Relaxed structures from a DFT study of these cases:
- a C vacancy near the interface of SiO2 on the polar faces of 4H-SiC
- a C vacancy with 4 N in place of 4 Si beside it near the interface of SiO2 on the polar faces of 4H-SiC

They can include metastable forms and reference structures, such as a clean host or a free molecule. Learned potentials proposed many of the starting structures, and made any amorphous part.

A periodic cell (C90H8N4O63Si116, charge +1, net moment 1 μB), relaxed in r2SCAN:
281
Lattice="11.0972 0 0 -0.4268 11.089 0 -0.8096 0.6209 25.9901" pbc="T T T"
C 4.052 4.637 0.522
C 3.16 7.629 0.648
C 4.927 1.633 0.657
C 6.149 6.866 0.722
C 8.267 9.03 0.718
C 10.839 0.115 0.781
C 7.954 1.045 0.754
C 1.874 2.384 0.781
C 10.005 3.055 0.812
C 7.027 3.896 0.8
C 0.965 5.305 0.76
C 9.178 6.073 0.844
C 0.175 8.29 0.836
C 5.298 9.816 0.801
C 2.307 10.563 0.779
Si 3.618 2.899 1.24
Si 2.748 5.856 1.193
Si 5.729 5.135 1.31
Si 7.027 10.323 1.284
Si 1.446 0.663 1.396
Si 6.588 2.179 1.357
Si 0.596 3.581 1.41
Si 8.731 4.322 1.414
Si 7.844 7.325 1.373
Si 4.868 8.086 1.353
Si 1.887 8.822 1.366
Si 9.973 9.503 1.397
Si 4.026 11.044 1.371
Si 9.625 1.367 1.516
Si -0.231 6.587 1.47
C 6.587 2.156 3.248
C 3.611 2.9 3.174
C 5.721 5.119 3.218
C 2.748 5.846 3.162
C 4.87 8.074 3.248
C 7.027 10.313 3.21
C 1.455 0.669 3.281
C 0.61 3.609 3.298
C 8.728 4.36 3.296
C -0.226 6.571 3.331
C 7.866 7.322 3.267
C 1.897 8.807 3.264
C 9.991 9.524 3.289
C 4.026 11.037 3.254
C 9.592 1.39 3.36
Si 5.301 3.393 3.844
Si 2.336 4.126 3.842
Si 6.164 0.433 3.862
Si 3.172 1.179 3.857
Si 8.287 2.635 3.91
Si 10.437 4.842 3.93
Si 7.428 5.596 3.883
Si 4.446 6.344 3.858
Si 1.495 7.074 3.888
Si 9.574 7.807 3.916
Si 6.583 8.578 3.861
Si 3.599 9.312 3.887
Si 0.611 10.03 3.908
Si 8.714 10.753 3.923
Si 0.202 1.893 3.952
C 5.305 3.39 5.744
C 6.162 0.424 5.754
C 3.17 1.174 5.756
C 0.19 1.891 5.841
C 8.28 2.632 5.803
C 2.343 4.12 5.765
C 10.434 4.841 5.826
C 7.431 5.596 5.793
C 4.457 6.348 5.787
C 1.497 7.074 5.798
C 9.577 7.809 5.804
C 6.58 8.577 5.773
C 3.603 9.317 5.792
C 0.615 10.034 5.816
C 8.707 10.757 5.815
Si 1.485 0.671 6.445
Si 9.557 1.396 6.419
Si 6.554 2.141 6.37
Si 3.621 2.876 6.38
Si 0.648 3.619 6.419
Si 8.708 4.353 6.411
Si 5.722 5.099 6.406
Si 2.766 5.831 6.423
Si -0.221 6.58 6.404
Si 7.854 7.337 6.39
Si 4.877 8.088 6.411
Si 1.91 8.811 6.429
Si 9.999 9.537 6.427
Si 6.993 10.294 6.43
Si 4.032 11.054 6.384
C 9.517 1.404 8.3
C 6.354 2.083 8.267
C 3.778 2.72 8.28
C 0.698 3.606 8.307
C 8.69 4.317 8.32
C 5.72 5.092 8.349
C 2.781 5.784 8.332
C -0.217 6.583 8.283
C 7.841 7.346 8.27
C 4.867 8.125 8.319
C 1.94 8.832 8.331
C 9.993 9.549 8.314
C 4.082 11.256 8.279
C 1.488 0.678 8.371
C 6.978 10.31 8.354
N 4.882 1.658 8.64
Si 10.06 3.093 8.878
Si 6.93 3.774 8.893
Si 1.054 5.341 8.945
Si 9.137 6.124 8.852
Si 6.142 6.852 8.921
Si 0.197 8.327 8.929
Si 8.266 9.073 8.932
Si -0.68 11.281 8.936
Si 7.769 0.964 8.969
Si 2.023 2.387 8.998
Si 4.036 4.486 8.99
Si 3.191 7.551 8.954
Si 5.246 9.898 8.997
Si 2.419 10.594 8.993
C 10.06 3.108 10.735
C 9.118 6.137 10.697
N 7.003 3.686 10.781
C 1.027 5.362 10.849
C 6.123 6.757 10.804
C 0.162 8.323 10.813
C 8.208 9.115 10.822
C -0.618 11.315 10.817
C 7.77 1.114 10.91
C 2.066 2.532 10.95
C 3.933 4.419 10.948
C 3.173 7.537 10.851
C 2.524 10.51 10.926
C 5.112 9.865 10.952
Si 8.76 4.361 11.121
Si 1.591 0.718 11.432
Si 5.709 4.995 11.419
Si -0.279 6.583 11.424
Si 7.83 7.32 11.42
Si 1.893 8.789 11.449
Si 9.988 9.583 11.421
Si 9.604 1.454 11.492
Si 0.614 3.649 11.494
Si 2.736 5.826 11.495
Si 4.86 8.041 11.506
Si 6.904 10.38 11.48
C 6.959 2.248 11.557
N 3.375 3.101 11.608
N 3.938 10.674 11.596
C 8.705 4.363 12.831
C 6.624 2.212 13.059
C 3.989 10.919 13.142
C 1.445 0.682 13.25
C 3.504 2.966 13.185
C 5.808 5.08 13.241
C -0.315 6.549 13.318
C 7.87 7.289 13.305
C 1.85 8.787 13.309
C 9.991 9.582 13.281
C 7 10.301 13.34
C 0.528 3.647 13.422
C 2.753 5.87 13.386
C 4.902 8.041 13.43
C 9.574 1.476 13.451
Si 6.125 0.464 13.777
Si 3.16 1.148 13.772
Si 5.298 3.388 13.752
Si 7.609 5.457 13.812
Si 8.336 2.899 13.873
Si 10.164 4.814 13.867
Si 4.529 6.285 13.924
Si 1.389 7.079 13.931
Si 9.571 7.837 13.862
Si 0.607 10.053 13.885
Si 8.707 10.804 13.945
Si 0.228 1.893 14.008
Si 2.21 4.205 14.031
Si 6.635 8.547 13.99
Si 3.532 9.201 14.025
C 8.674 4.426 15.154
O 5.956 0.631 15.392
O 3.042 1.048 15.426
O 5.385 3.487 15.404
H 1.217 7.15 15.377
O 4.816 6.076 15.527
O 9.527 7.973 15.486
O 0.712 10.242 15.52
O 6.988 8.595 15.613
O 3.322 8.938 15.646
O 8.719 10.558 15.571
O 0.506 1.685 15.652
O 1.966 4.447 15.651
Si 8.49 9.047 16.145
Si 1.64 0.573 16.165
H 8.648 4.457 16.239
Si 5.17 4.755 16.415
Si 6.166 0.796 17
H 10.42 1.712 17.091
Si 2.412 5.084 17.087
O 2.494 6.697 17.058
Si 3.074 8.215 17.102
O 7.43 1.781 17.234
O 3.879 4.448 17.335
O 6.306 5.082 17.509
O 6.003 10.409 17.644
O 4.86 1.492 17.677
O 8.818 9.007 17.696
O 4.531 8.167 17.775
O 1.364 11.503 17.762
O 9.985 1.465 17.917
O 2.045 9.044 18.035
Si 8.585 2.127 18.33
O 1.522 4.575 18.333
O 8.747 3.751 18.453
Si 5.605 9.094 18.53
O 8.976 6.481 18.628
Si 8.431 7.992 18.894
O 6.817 8.095 18.917
Si 1.508 10.311 18.897
Si 4.544 2.208 19.11
Si 5.895 4.999 19.125
O 2.982 2.584 19.283
O 5.472 3.473 19.403
Si 8.716 5.069 19.407
H 4.855 5.952 19.496
O 0.082 10.07 19.613
O 8.125 1.447 19.729
Si 1.88 3.691 19.664
O 4.971 9.606 19.909
O 7.225 5.241 20.013
O 2.56 10.608 20.112
O 4.982 1.155 20.239
O 0.514 2.991 20.182
O 9.085 8.571 20.239
O 9.783 4.862 20.596
Si 4.105 10.751 20.623
Si -0.99 9.704 20.777
O 2.422 4.64 20.891
Si 8.645 1.161 21.235
Si -0.541 3.601 21.269
O 9.235 10.982 21.258
O 9.495 2.471 21.695
O 1.048 6.699 21.765
O -0.217 9.037 22.041
O 7.339 0.924 22.186
Si 1.631 5.24 22.183
O 4.534 10.651 22.183
O 0.373 4.222 22.479
Si 0.194 7.656 22.755
Si 5.616 11.512 23.05
O 9.967 6.821 23.227
O 2.507 5.484 23.526
O 5.196 1.547 23.82
O 1.14 7.94 24.048
O 8.832 4.481 24.131
O 4.13 3.703 24.248
O 9.756 2.044 24.333
O 5.064 5.998 24.329
O 3.931 8.195 24.292
O 6.673 8.244 24.304
O 6.156 10.651 24.298
O 2.605 1.601 24.391
O 2.39 10.133 24.361
O 8.703 10.381 24.352
O -0.01 11.244 24.353
Si 9.593 5.899 24.496
Si 3.668 5.174 24.619
Si 4.074 2.201 24.755
Si 5.312 7.519 24.84
Si 2.434 8.574 24.782
Si 7.308 9.675 24.847
Si 1.489 11.331 24.922
Si 9.622 11.635 24.901
Si 8.792 3.135 25.065
O 7.437 2.15 25.346
O -0.093 5.679 25.317
O 8.556 6.784 25.388
H 0.974 3.018 25.677
H 6.252 4.512 25.695
H -0.655 8.857 25.73
H 4.459 10.442 25.698

A periodic cell (C90H8N4O63Si116, charge +1, net moment 1 μB), relaxed in r2SCAN:
281
Lattice="11.0972 0 0 -0.4268 11.089 0 -0.8096 0.6209 25.9901" pbc="T T T"
C 4.049 4.638 0.53
C 4.925 1.636 0.666
C 6.147 6.867 0.727
C 3.158 7.63 0.652
C 8.267 9.031 0.718
C 10.839 0.118 0.785
C 7.951 1.049 0.759
C 1.874 2.388 0.791
C 10.004 3.058 0.815
C 7.023 3.899 0.806
C 0.963 5.308 0.763
C 9.177 6.075 0.845
C 0.174 8.293 0.836
C 5.294 9.82 0.807
C 2.305 10.567 0.784
Si 2.746 5.858 1.201
Si 3.616 2.902 1.254
Si 5.725 5.136 1.318
Si 7.026 10.325 1.282
Si 1.446 0.667 1.403
Si 6.584 2.184 1.367
Si 0.595 3.585 1.418
Si 8.729 4.325 1.416
Si 7.843 7.327 1.374
Si 4.866 8.088 1.356
Si 1.886 8.825 1.369
Si 9.973 9.506 1.398
Si 4.021 11.049 1.381
Si 9.624 1.37 1.518
Si -0.233 6.59 1.47
C 3.608 2.905 3.19
C 5.716 5.118 3.228
C 2.743 5.848 3.17
C 4.869 8.076 3.249
C 7.029 10.312 3.204
C 1.456 0.675 3.289
C 6.581 2.161 3.261
C 0.609 3.615 3.306
C 8.724 4.363 3.298
C -0.229 6.575 3.331
C 7.864 7.322 3.267
C 1.896 8.812 3.266
C 9.991 9.527 3.289
C 4.022 11.044 3.266
C 9.592 1.392 3.36
Si 6.169 0.428 3.857
Si 3.169 1.192 3.879
Si 8.287 2.636 3.912
Si 5.29 3.396 3.867
Si 2.334 4.128 3.869
Si 10.432 4.847 3.931
Si 7.423 5.597 3.885
Si 4.44 6.347 3.862
Si 1.491 7.079 3.889
Si 9.572 7.81 3.915
Si 6.582 8.578 3.86
Si 3.599 9.313 3.889
Si 0.611 10.035 3.91
Si 8.714 10.755 3.921
Si 0.199 1.899 3.955
C 6.181 0.407 5.736
C 3.161 1.182 5.79
C 0.188 1.898 5.844
C 8.279 2.627 5.801
C 5.297 3.396 5.779
C 2.355 4.11 5.788
C 10.424 4.849 5.825
C 7.424 5.595 5.796
C 4.45 6.35 5.79
C 1.489 7.084 5.797
C 9.572 7.814 5.804
C 6.581 8.573 5.773
C 3.609 9.318 5.79
C 0.616 10.041 5.818
C 8.711 10.757 5.814
Si 1.482 0.68 6.443
Si 9.56 1.396 6.418
Si 6.541 2.131 6.36
Si 0.642 3.632 6.42
Si 8.699 4.348 6.409
Si 5.713 5.102 6.406
Si 2.753 5.837 6.423
Si -0.228 6.587 6.4
Si 7.851 7.333 6.389
Si 4.877 8.086 6.41
Si 1.913 8.821 6.426
Si 10.002 9.539 6.425
Si 7.003 10.285 6.426
Si 4.042 11.071 6.371
Si 3.652 2.846 6.491
C 5.132 1.408 8.033
C 9.553 1.392 8.302
C 6.465 2.004 8.29
N 3.439 3.048 8.275
C 0.619 3.642 8.31
C 8.655 4.311 8.321
C 5.674 5.049 8.346
C 2.742 5.862 8.336
C -0.236 6.602 8.28
C 7.834 7.331 8.27
C 4.879 8.091 8.322
C 1.943 8.868 8.33
C 10.008 9.557 8.314
C 4.168 11.152 8.3
C 1.528 0.724 8.367
C 7.003 10.287 8.359
Si 9.126 6.116 8.85
Si 10.025 3.1 8.878
Si 6.908 3.738 8.869
Si 1.025 5.37 8.941
Si 6.134 6.817 8.919
Si 0.202 8.338 8.926
Si 8.283 9.056 8.933
Si -0.646 11.29 8.934
Si 7.847 0.92 8.998
Si 1.946 2.474 8.982
Si 3.946 4.561 8.975
Si 3.181 7.585 8.953
Si 5.295 9.821 9.026
Si 2.447 10.615 8.967
C 10.054 3.102 10.736
C 9.118 6.129 10.696
N 6.996 3.657 10.765
C 1.02 5.369 10.848
C 6.126 6.743 10.803
C 0.171 8.325 10.811
C 8.223 9.102 10.825
C -0.602 11.313 10.815
C 7.796 1.089 10.927
C 2.058 2.547 10.931
C 3.916 4.425 10.928
C 3.178 7.544 10.851
C 2.553 10.52 10.908
C 5.14 9.839 10.968
Si 8.752 4.352 11.115
Si 1.604 0.725 11.419
Si 5.703 4.983 11.405
Si -0.281 6.586 11.422
Si 7.834 7.309 11.421
Si 1.904 8.797 11.441
Si 9.999 9.581 11.42
Si 9.618 1.448 11.502
Si 0.604 3.657 11.491
Si 2.727 5.835 11.492
Si 4.867 8.026 11.516
Si 6.924 10.362 11.494
C 6.966 2.229 11.552
N 3.376 3.099 11.584
N 3.964 10.682 11.587
C 8.699 4.357 12.825
C 6.629 2.201 13.055
C 4 10.916 13.138
C 1.454 0.685 13.239
C 3.504 2.965 13.171
C 5.804 5.07 13.23
C -0.315 6.549 13.316
C 7.871 7.282 13.307
C 1.856 8.791 13.302
C 9.998 9.58 13.281
C 0.527 3.647 13.418
C 2.753 5.87 13.381
C 4.907 8.031 13.437
C 7.01 10.291 13.352
C 9.582 1.471 13.458
Si 5.299 3.38 13.742
Si 6.134 0.456 13.781
Si 3.167 1.147 13.763
Si 7.605 5.45 13.808
Si 8.339 2.893 13.871
Si 10.161 4.813 13.861
Si 4.529 6.276 13.922
Si 1.39 7.082 13.926
Si 9.573 7.834 13.863
Si 0.614 10.056 13.879
Si 0.236 1.893 14.006
Si 2.21 4.205 14.023
Si 6.64 8.538 13.998
Si 3.537 9.197 14.023
Si 8.716 10.799 13.952
C 8.671 4.421 15.15
O 5.961 0.625 15.394
O 3.052 1.048 15.418
O 5.384 3.474 15.394
H 1.222 7.159 15.372
O 4.822 6.062 15.523
O 9.533 7.969 15.487
O 0.721 10.246 15.513
O 0.52 1.688 15.649
O 1.97 4.445 15.644
O 6.994 8.586 15.62
O 3.326 8.937 15.644
O 8.728 10.552 15.577
Si 8.497 9.041 16.15
Si 1.652 0.574 16.162
H 8.648 4.452 16.235
Si 5.173 4.74 16.41
Si 6.171 0.792 17.003
H 10.424 1.71 17.093
Si 2.417 5.079 17.083
O 2.503 6.691 17.05
Si 3.076 8.212 17.1
O 7.434 1.778 17.235
O 3.881 4.436 17.329
O 6.31 5.067 17.503
O 6.011 10.406 17.645
O 4.863 1.487 17.678
O 8.827 9.002 17.7
O 4.532 8.169 17.776
O 1.374 11.499 17.758
O 9.988 1.459 17.918
O 2.041 9.037 18.03
Si 8.588 2.123 18.332
O 1.527 4.573 18.33
O 8.753 3.747 18.453
Si 5.61 9.092 18.532
O 8.981 6.477 18.629
Si 8.436 7.988 18.897
O 6.821 8.09 18.915
Si 1.511 10.306 18.895
Si 4.545 2.204 19.11
Si 5.898 4.992 19.119
O 2.983 2.582 19.281
O 5.474 3.468 19.402
Si 8.719 5.065 19.408
H 4.858 5.948 19.483
O 0.085 10.07 19.612
O 8.127 1.444 19.73
Si 1.882 3.691 19.664
O 4.982 9.606 19.912
O 7.226 5.237 20.008
O 2.566 10.598 20.107
O 4.981 1.152 20.241
O 0.514 2.991 20.179
O 9.089 8.567 20.241
O 9.783 4.859 20.599
Si 4.109 10.747 20.625
Si -0.986 9.702 20.778
O 2.423 4.638 20.891
Si 8.645 1.158 21.237
Si -0.539 3.597 21.27
O 9.235 10.978 21.258
O 9.497 2.467 21.695
O 1.05 6.696 21.768
O -0.212 9.036 22.04
O 7.337 0.924 22.187
Si 1.633 5.237 22.185
O 4.534 10.65 22.186
O 0.375 4.218 22.479
Si 0.197 7.655 22.757
Si 5.615 11.512 23.054
O 9.969 6.821 23.229
O 2.507 5.479 23.53
O 5.193 1.545 23.825
O 1.142 7.94 24.049
O 8.832 4.483 24.133
O 9.749 2.045 24.336
O 4.135 3.704 24.256
O 5.06 6.001 24.333
O 3.93 8.2 24.296
O 6.671 8.245 24.307
O 6.158 10.653 24.301
O 2.605 1.604 24.397
O 2.386 10.136 24.366
O 8.704 10.382 24.354
O -0.01 11.25 24.355
Si 9.594 5.901 24.499
Si 3.667 5.173 24.626
Si 4.074 2.202 24.763
Si 5.309 7.52 24.844
Si 2.433 8.576 24.786
Si 7.309 9.674 24.849
Si 1.488 11.335 24.928
Si 9.621 11.638 24.905
Si 8.789 3.138 25.069
O -0.094 5.681 25.321
O 7.431 2.159 25.352
O 8.555 6.786 25.388
H 0.976 3.024 25.686
H 6.245 4.513 25.701
H -0.655 8.86 25.731
H 4.448 10.45 25.703

A periodic cell (C90H8N4O63Si116, charge +1, net moment 1 μB), relaxed in r2SCAN:
281
Lattice="11.0972 0 0 -0.4268 11.089 0 -0.8096 0.6209 25.9901" pbc="T T T"
C 4.051 4.635 0.516
C 4.925 1.632 0.649
C 3.159 7.627 0.638
C 7.95 1.042 0.746
C 0.96 5.302 0.744
C 6.146 6.865 0.712
C 8.264 9.03 0.708
C 10.837 0.114 0.771
C 1.872 2.383 0.769
C 10.001 3.051 0.8
C 7.023 3.893 0.789
C 9.174 6.07 0.829
C 0.172 8.29 0.82
C 5.294 9.815 0.791
C 2.306 10.562 0.766
Si 3.616 2.897 1.226
Si 2.745 5.855 1.176
Si 6.584 2.176 1.347
Si 5.727 5.134 1.298
Si 4.866 8.086 1.34
Si 1.885 8.82 1.349
Si 7.023 10.321 1.273
Si 1.444 0.661 1.38
Si 0.592 3.579 1.393
Si 8.728 4.319 1.398
Si -0.235 6.587 1.45
Si 7.841 7.325 1.359
Si 9.97 9.502 1.383
Si 4.023 11.043 1.36
Si 9.621 1.365 1.503
C 2.743 5.847 3.147
C 6.583 2.155 3.243
C 3.609 2.899 3.164
C 5.719 5.117 3.208
C 4.867 8.076 3.235
C 1.895 8.808 3.247
C 7.022 10.314 3.201
C 4.023 11.038 3.248
C 1.453 0.668 3.269
C 9.587 1.389 3.347
C 0.606 3.608 3.283
C 8.724 4.358 3.28
C -0.231 6.572 3.311
C 7.863 7.323 3.252
C 9.987 9.524 3.274
Si 3.169 1.179 3.842
Si 5.299 3.393 3.829
Si 2.332 4.126 3.818
Si 4.443 6.347 3.84
Si 6.161 0.431 3.856
Si 0.195 1.892 3.933
Si 8.285 2.635 3.898
Si 10.431 4.845 3.908
Si 7.429 5.598 3.866
Si 1.488 7.077 3.866
Si 9.571 7.807 3.901
Si 6.58 8.578 3.851
Si 3.596 9.311 3.874
Si 0.607 10.026 3.89
Si 8.71 10.751 3.912
C 5.299 3.39 5.743
C 2.34 4.12 5.75
C 6.159 0.426 5.755
C 3.167 1.177 5.756
C 0.184 1.889 5.82
C 8.277 2.633 5.793
C 10.427 4.846 5.799
C 7.433 5.598 5.771
C 4.455 6.352 5.764
C 1.489 7.079 5.771
C 9.574 7.81 5.789
C 6.578 8.578 5.762
C 3.599 9.318 5.782
C 0.611 10.03 5.795
C 8.704 10.757 5.804
Si 3.613 2.881 6.321
Si 1.472 0.662 6.417
Si 9.553 1.392 6.412
Si 6.559 2.143 6.364
Si 0.631 3.623 6.384
Si 8.707 4.356 6.4
Si 5.729 5.111 6.377
Si 2.758 5.846 6.387
Si -0.225 6.582 6.389
Si 7.853 7.337 6.38
Si 4.877 8.089 6.403
Si 1.905 8.81 6.418
Si 9.996 9.535 6.418
Si 6.993 10.292 6.426
Si 4.03 11.049 6.375
N 3.727 2.77 8.216
C 1.496 0.675 8.325
C 9.515 1.401 8.291
C 6.345 2.106 8.28
C 0.688 3.615 8.257
C 8.693 4.321 8.306
C 5.721 5.085 8.297
C 2.768 5.793 8.278
C -0.217 6.582 8.264
C 7.841 7.342 8.257
C 4.867 8.125 8.307
C 1.936 8.83 8.318
C 9.997 9.549 8.302
C 6.974 10.313 8.345
C 4.059 11.267 8.289
C 4.871 1.662 8.493
Si 9.142 6.122 8.848
Si 1.956 2.381 8.924
Si 10.057 3.089 8.872
Si 6.94 3.786 8.896
Si 4.038 4.554 8.912
Si 1.052 5.342 8.929
Si 6.142 6.849 8.918
Si 3.192 7.553 8.95
Si 0.198 8.321 8.925
Si 8.267 9.071 8.929
Si -0.677 11.28 8.936
Si 7.769 0.962 8.978
Si 5.248 9.897 8.998
Si 2.411 10.583 8.992
C 10.095 3.095 10.722
C 9.135 6.124 10.688
C 2.118 2.528 10.807
N 7.023 3.688 10.768
C 3.939 4.376 10.798
C 1.041 5.35 10.826
C 6.131 6.728 10.794
C 3.185 7.506 10.84
C 0.177 8.309 10.801
C 8.219 9.102 10.811
C -0.585 11.307 10.811
C 7.784 1.107 10.916
C 5.12 9.853 10.948
C 2.547 10.491 10.922
N 3.529 2.964 11.137
Si 8.785 4.347 11.121
Si 1.648 0.722 11.441
Si 5.707 4.948 11.417
Si -0.261 6.569 11.422
Si 7.84 7.299 11.416
Si 10.005 9.572 11.413
Si 9.633 1.444 11.498
Si 0.669 3.633 11.486
Si 2.753 5.777 11.488
Si 4.872 8.019 11.504
Si 1.91 8.77 11.452
Si 6.917 10.364 11.484
C 6.964 2.228 11.582
N 3.955 10.664 11.597
C 8.741 4.339 12.825
C 6.649 2.202 13.09
C 5.813 5.039 13.24
C 4.013 10.91 13.155
C 1.502 0.673 13.263
C -0.285 6.528 13.309
C 7.889 7.265 13.293
C 1.871 8.766 13.305
C 10.005 9.559 13.262
C 7.019 10.283 13.338
C 9.611 1.454 13.449
C 0.587 3.615 13.41
C 2.786 5.814 13.378
C 4.92 8.019 13.416
Si 6.143 0.454 13.777
C 3.583 2.903 13.819
Si 7.629 5.426 13.801
Si 3.208 1.13 13.925
Si 8.372 2.877 13.876
Si 5.332 3.367 13.924
Si 10.214 4.784 13.857
Si 4.552 6.257 13.918
Si 1.43 7.042 13.923
Si 9.593 7.812 13.853
Si 0.616 10.03 13.878
Si 8.729 10.784 13.94
Si 0.277 1.868 14.008
Si 6.651 8.523 13.982
Si 3.554 9.189 14.022
Si 2.273 4.142 14.125
C 8.727 4.409 15.141
O 5.973 0.632 15.392
H 1.265 7.134 15.368
O 3.051 0.702 15.53
O 5.767 3.608 15.531
O 4.839 6.099 15.525
O 9.537 7.948 15.476
O 0.59 10.162 15.522
O 7 8.57 15.604
O 3.34 8.899 15.637
O 8.727 10.533 15.565
O 0.556 1.65 15.652
O 1.815 4.55 15.683
Si 8.502 9.021 16.138
Si 1.59 0.453 16.199
H 8.699 4.441 16.227
Si 5.238 4.824 16.466
Si 6.185 0.795 16.997
H 10.467 1.785 17.132
Si 2.41 5.093 17.089
O 2.521 6.702 17.099
Si 3.1 8.212 17.106
O 7.463 1.756 17.232
O 3.877 4.412 17.242
O 6.252 5.272 17.636
O 6.023 10.408 17.641
O 4.887 1.496 17.683
O 8.822 8.98 17.694
O 4.557 8.169 17.778
O 1.262 11.461 17.804
O 10.016 1.523 17.944
O 2.082 9.053 18.045
Si 8.588 2.134 18.338
O 1.561 4.596 18.372
O 8.686 3.759 18.483
Si 5.615 9.106 18.535
O 8.954 6.47 18.654
Si 8.426 7.986 18.906
Si 1.503 10.287 18.924
O 6.817 8.11 18.952
Si 4.561 2.222 19.104
Si 5.871 5.052 19.23
O 2.996 2.579 19.28
O 5.475 3.499 19.392
Si 8.689 5.069 19.445
O 8.134 1.429 19.731
Si 1.902 3.687 19.677
H 4.808 5.944 19.687
O 0.091 10.008 19.651
O 4.968 9.63 19.904
O 7.219 5.254 20.104
O 2.554 10.621 20.131
O 4.988 1.175 20.25
O 0.533 2.988 20.194
O 9.077 8.556 20.258
O 9.787 4.851 20.605
Si 4.104 10.77 20.621
Si -0.997 9.682 20.8
O 2.444 4.617 20.923
Si 8.654 1.152 21.234
Si -0.532 3.592 21.269
O 9.238 10.969 21.273
O 9.506 2.459 21.696
O 1.052 6.69 21.768
O -0.234 9.028 22.076
O 7.348 0.925 22.192
Si 1.632 5.23 22.19
O 4.533 10.658 22.183
O 0.372 4.216 22.49
Si 0.191 7.64 22.757
Si 5.62 11.514 23.043
O 9.962 6.802 23.217
O 2.498 5.486 23.541
O 5.204 1.55 23.819
O 8.814 4.473 24.122
O 1.133 7.922 24.057
O 4.129 3.702 24.243
O 9.751 2.04 24.325
O 5.064 5.995 24.324
O 3.928 8.192 24.283
O 6.672 8.242 24.296
O 2.382 10.124 24.348
O 8.702 10.376 24.345
O 6.153 10.651 24.296
O -0.011 11.245 24.343
O 2.609 1.596 24.38
Si 9.584 5.886 24.482
Si 3.668 5.172 24.613
Si 4.075 2.199 24.743
Si 5.31 7.517 24.828
Si 2.43 8.566 24.77
Si 7.305 9.673 24.836
Si 1.489 11.327 24.907
Si 9.619 11.632 24.888
Si 8.784 3.128 25.053
O 7.431 2.146 25.34
O -0.103 5.662 25.307
O 8.552 6.779 25.374
H 0.974 3.017 25.664
H 6.245 4.506 25.684
H -0.658 8.86 25.714
H 4.455 10.444 25.688
